Relaxed structures: Y3Pt2Ni

In Y3Pt2Ni, one Y atom in 12 (next to 1 Ni and 6 Pt) was replaced by Ca, Sc or Sr. All runs used one cell of 24 atoms, in which the atoms and the lattice relaxed.

Y3Pt2Ni (P21/m), relaxed in HSE06:
{"group": "P2_1/m", "cell": {"a": 5.496, "b": 4.462, "c": 10.605, "beta": 97.33}, "sites": [["Ni", "2e", 0.2804, 0.25, 0.1383], ["Pt", "2e", 0.1459, 0.25, 0.4693], ["Pt", "2e", 0.4304, 0.25, 0.8112], ["Y", "2e", 0.0929, 0.75, 0.2861], ["Y", "2e", 0.2424, 0.75, 0.9544], ["Y", "2e", 0.3886, 0.75, 0.6236]]}

Ca substituting for Y (next to 1 Ni and 6 Pt) in Y3Pt2Ni (P21/m), 1 in 12, relaxed in r2SCAN:
24
Lattice="-5.583 4.302 -0.0286 -5.583 -4.302 -0.0286 4.1779 0 10.8006" pbc="T T T"
Y -6.978 1.078 0.46
Y -1.395 1.073 0.488
Ni -4.198 -3.227 1.48
Ni -4.198 1.076 1.48
Pt -8.292 -1.075 1.993
Pt -2.712 -1.075 2.023
Y -5.498 -1.075 3.028
Y -5.498 3.226 3.029
Y -2.721 -3.221 4.065
Y -2.721 1.07 4.065
Pt -5.445 1.078 4.965
Pt 0.138 1.073 4.993
Pt -7.181 -1.075 5.688
Pt -1.517 -1.075 5.728
Ca -4.286 -1.075 6.675
Y -4.283 3.226 6.677
Y -1.496 -3.221 7.708
Y -1.496 1.071 7.708
Pt 1.309 1.047 8.793
Pt -4.274 1.104 8.764
Ni -2.784 -1.075 9.298
Ni -2.739 3.226 9.268
Y -5.584 -1.075 10.263
Y -0.008 -1.075 10.285

Ca substituting for Y (next to 1 Ni and 6 Pt) in Y3Pt2Ni (P21/m), 1 in 12, relaxed in PBEsol:
24
Lattice="-5.4991 4.3261 -0.0359 -5.4991 -4.3261 -0.0359 4.1304 0 10.5702" pbc="T T T"
Y -6.867 1.086 0.446
Y -1.368 1.077 0.482
Ni -4.128 -3.245 1.439
Ni -4.128 1.082 1.439
Pt -8.148 -1.082 1.93
Pt -2.653 -1.082 1.971
Y -5.405 -1.082 2.956
Y -5.402 3.245 2.957
Y -2.672 -3.24 3.964
Y -2.672 1.076 3.964
Pt -5.363 1.084 4.861
Pt 0.136 1.079 4.897
Pt -7.059 -1.082 5.541
Pt -1.485 -1.082 5.586
Ca -4.215 -1.082 6.53
Y -4.212 3.245 6.533
Y -1.469 -3.238 7.533
Y -1.469 1.075 7.533
Pt -4.214 1.11 8.572
Pt 1.285 1.053 8.608
Ni -2.73 -1.082 9.099
Ni -2.69 3.245 9.06
Y -5.485 -1.082 10.023
Y 0.002 -1.082 10.057

Ca substituting for Y (next to 1 Ni and 6 Pt) in Y3Pt2Ni (P21/m), 1 in 12, relaxed in HSE06:
24
Lattice="-5.5319 4.4155 -0.0386 -5.5319 -4.4155 -0.0386 4.1599 0 10.6303" pbc="T T T"
Y -6.926 1.109 0.441
Y -1.394 1.099 0.48
Ni -4.17 -3.314 1.442
Ni -4.17 1.106 1.442
Pt -8.183 -1.104 1.941
Pt -2.656 -1.104 1.986
Y -5.427 -1.104 2.984
Y -5.423 3.312 2.984
Y -2.683 -3.308 3.972
Y -2.683 1.1 3.972
Pt -5.398 1.109 4.888
Pt 0.134 1.099 4.926
Pt -7.106 -1.104 5.559
Pt -1.486 -1.104 5.606
Ca -4.243 -1.104 6.573
Y -4.237 3.312 6.575
Y -1.486 -3.304 7.563
Y -1.486 1.097 7.563
Pt -4.248 1.14 8.617
Pt 1.284 1.068 8.655
Ni -2.678 3.312 9.112
Ni -2.716 -1.104 9.159
Y -5.493 -1.104 10.081
Y 0.026 -1.104 10.118

Sc substituting for Y (next to 1 Ni and 6 Pt) in Y3Pt2Ni (P21/m), 1 in 12, relaxed in r2SCAN:
24
Lattice="-5.5026 4.3767 -0.0021 -5.5026 -4.3767 -0.0021 4.0674 0 10.561" pbc="T T T"
Y -6.894 1.08 0.464
Y -1.391 1.108 0.466
Ni -4.148 -3.282 1.47
Ni -4.148 1.093 1.47
Pt -8.172 -1.094 2.003
Pt -2.659 -1.094 1.982
Y -5.404 -1.094 3.029
Y -5.421 3.283 3.033
Y -2.67 -3.271 4.011
Y -2.67 1.083 4.011
Pt -5.335 1.073 5.003
Pt 0.167 1.115 5.005
Pt -7.029 -1.094 5.635
Pt -1.638 -1.094 5.666
Sc -4.241 -1.094 6.572
Y -4.256 3.283 6.569
Y -1.523 -3.296 7.544
Y -1.523 1.108 7.544
Pt -4.285 1.059 8.504
Pt 1.218 1.129 8.506
Ni -2.806 -1.094 8.987
Ni -2.817 3.283 9.092
Y -5.559 -1.094 10.059
Y -0.049 -1.094 10.056

Sc substituting for Y (next to 1 Ni and 6 Pt) in Y3Pt2Ni (P21/m), 1 in 12, relaxed in PBEsol:
24
Lattice="-5.4476 4.3622 -0.007 -5.4476 -4.3622 -0.007 4.0362 0 10.3861" pbc="T T T"
Y -6.82 1.075 0.455
Y -1.372 1.106 0.462
Ni -4.101 -3.271 1.435
Ni -4.101 1.089 1.435
Pt -2.616 -1.091 1.939
Pt -8.075 -1.091 1.962
Y -5.339 -1.091 2.973
Y -5.356 3.272 2.977
Y -2.638 -3.259 3.937
Y -2.638 1.078 3.937
Pt -5.28 1.071 4.924
Pt 0.168 1.11 4.931
Pt -6.95 -1.091 5.523
Pt -1.607 -1.091 5.562
Sc -4.196 -1.091 6.46
Y -4.205 3.272 6.457
Y -1.512 -3.286 7.417
Y -1.512 1.105 7.417
Pt -4.248 1.057 8.358
Pt 1.199 1.124 8.365
Ni -2.773 -1.091 8.835
Ni -2.786 3.272 8.947
Y -5.5 -1.091 9.881
Y -0.047 -1.091 9.879

Sc substituting for Y (next to 1 Ni and 6 Pt) in Y3Pt2Ni (P21/m), 1 in 12, relaxed in HSE06:
24
Lattice="-5.4678 4.458 -0.0048 -5.4678 -4.458 -0.0048 4.0469 0 10.4334" pbc="T T T"
Y -6.867 1.101 0.457
Y -1.399 1.128 0.462
Ni -4.133 -3.342 1.44
Ni -4.133 1.113 1.44
Pt -8.093 -1.114 1.974
Pt -2.614 -1.114 1.959
Y -5.348 -1.114 3.009
Y -5.367 3.343 3.002
Y -2.645 -3.336 3.949
Y -2.645 1.107 3.949
Pt -5.302 1.096 4.958
Pt 0.166 1.133 4.963
Pt -6.971 -1.114 5.553
Pt -1.616 -1.114 5.571
Sc -4.221 -1.114 6.5
Y -4.229 3.343 6.497
Y -1.533 -3.35 7.437
Y -1.533 1.121 7.437
Pt -4.279 1.081 8.393
Pt 1.188 1.148 8.398
Ni -2.773 -1.114 8.886
Ni -2.783 3.343 8.99
Y -5.503 -1.114 9.926
Y -0.032 -1.114 9.936

Sr substituting for Y (next to 1 Ni and 6 Pt) in Y3Pt2Ni (P21/m), 1 in 12, relaxed in r2SCAN:
24
Lattice="-5.6062 4.3127 -0.0396 -5.6062 -4.3127 -0.0396 4.2162 0 10.865" pbc="T T T"
Y -7.002 1.094 0.457
Y -1.396 1.062 0.496
Ni -4.207 -3.235 1.479
Ni -4.207 1.079 1.479
Pt -8.315 -1.078 1.976
Pt -2.722 -1.078 2.034
Y -5.523 -1.078 3.015
Y -5.512 3.235 3.015
Y -2.727 -3.241 4.055
Y -2.727 1.085 4.055
Pt -5.475 1.095 4.926
Pt 0.131 1.062 4.965
Pt -7.246 -1.078 5.691
Pt -1.468 -1.078 5.74
Sr -4.303 -1.078 6.707
Y -4.295 3.235 6.706
Y -1.492 -3.221 7.76
Y -1.492 1.065 7.76
Pt -4.27 1.139 8.845
Pt 1.336 1.017 8.884
Ni -2.703 3.235 9.304
Ni -2.763 -1.078 9.404
Y -5.576 -1.078 10.32
Y 0.002 -1.078 10.357

Sr substituting for Y (next to 1 Ni and 6 Pt) in Y3Pt2Ni (P21/m), 1 in 12, relaxed in PBEsol:
24
Lattice="-5.521 4.3358 -0.0493 -5.521 -4.3358 -0.0493 4.1726 0 10.6317" pbc="T T T"
Y -6.888 1.102 0.44
Y -1.367 1.066 0.489
Ni -4.137 -3.254 1.436
Ni -4.137 1.086 1.436
Pt -8.169 -1.084 1.908
Pt -2.661 -1.084 1.982
Y -5.428 -1.084 2.94
Y -5.415 3.252 2.942
Y -2.678 -3.257 3.954
Y -2.678 1.09 3.954
Pt -5.39 1.097 4.82
Pt 0.13 1.071 4.87
Pt -7.116 -1.084 5.537
Pt -1.437 -1.084 5.595
Sr -4.224 -1.084 6.556
Y -4.22 3.252 6.558
Y -1.458 -3.239 7.578
Y -1.458 1.071 7.578
Pt -4.205 1.14 8.645
Pt 1.315 1.028 8.695
Ni -2.654 3.252 9.089
Ni -2.706 -1.084 9.198
Y -5.474 -1.084 10.073
Y 0.021 -1.084 10.124

Sr substituting for Y (next to 1 Ni and 6 Pt) in Y3Pt2Ni (P21/m), 1 in 12, relaxed in HSE06:
24
Lattice="-5.5516 4.4291 -0.0519 -5.5516 -4.4291 -0.0519 4.2002 0 10.6901" pbc="T T T"
Y -6.945 1.125 0.433
Y -1.393 1.09 0.485
Ni -4.177 -3.326 1.439
Ni -4.177 1.111 1.439
Pt -8.2 -1.107 1.921
Pt -2.661 -1.107 1.994
Y -5.447 -1.107 2.966
Y -5.433 3.322 2.973
Y -2.688 -3.328 3.96
Y -2.688 1.113 3.96
Pt -5.424 1.122 4.848
Pt 0.128 1.093 4.9
Pt -7.161 -1.107 5.551
Pt -1.436 -1.107 5.618
Sr -4.249 -1.107 6.598
Y -4.243 3.322 6.6
Y -1.474 -3.311 7.608
Y -1.474 1.096 7.608
Pt 1.311 1.045 8.739
Pt -4.24 1.17 8.687
Ni -2.641 3.322 9.141
Ni -2.691 -1.107 9.254
Y -5.48 -1.107 10.135
Y 0.046 -1.107 10.18
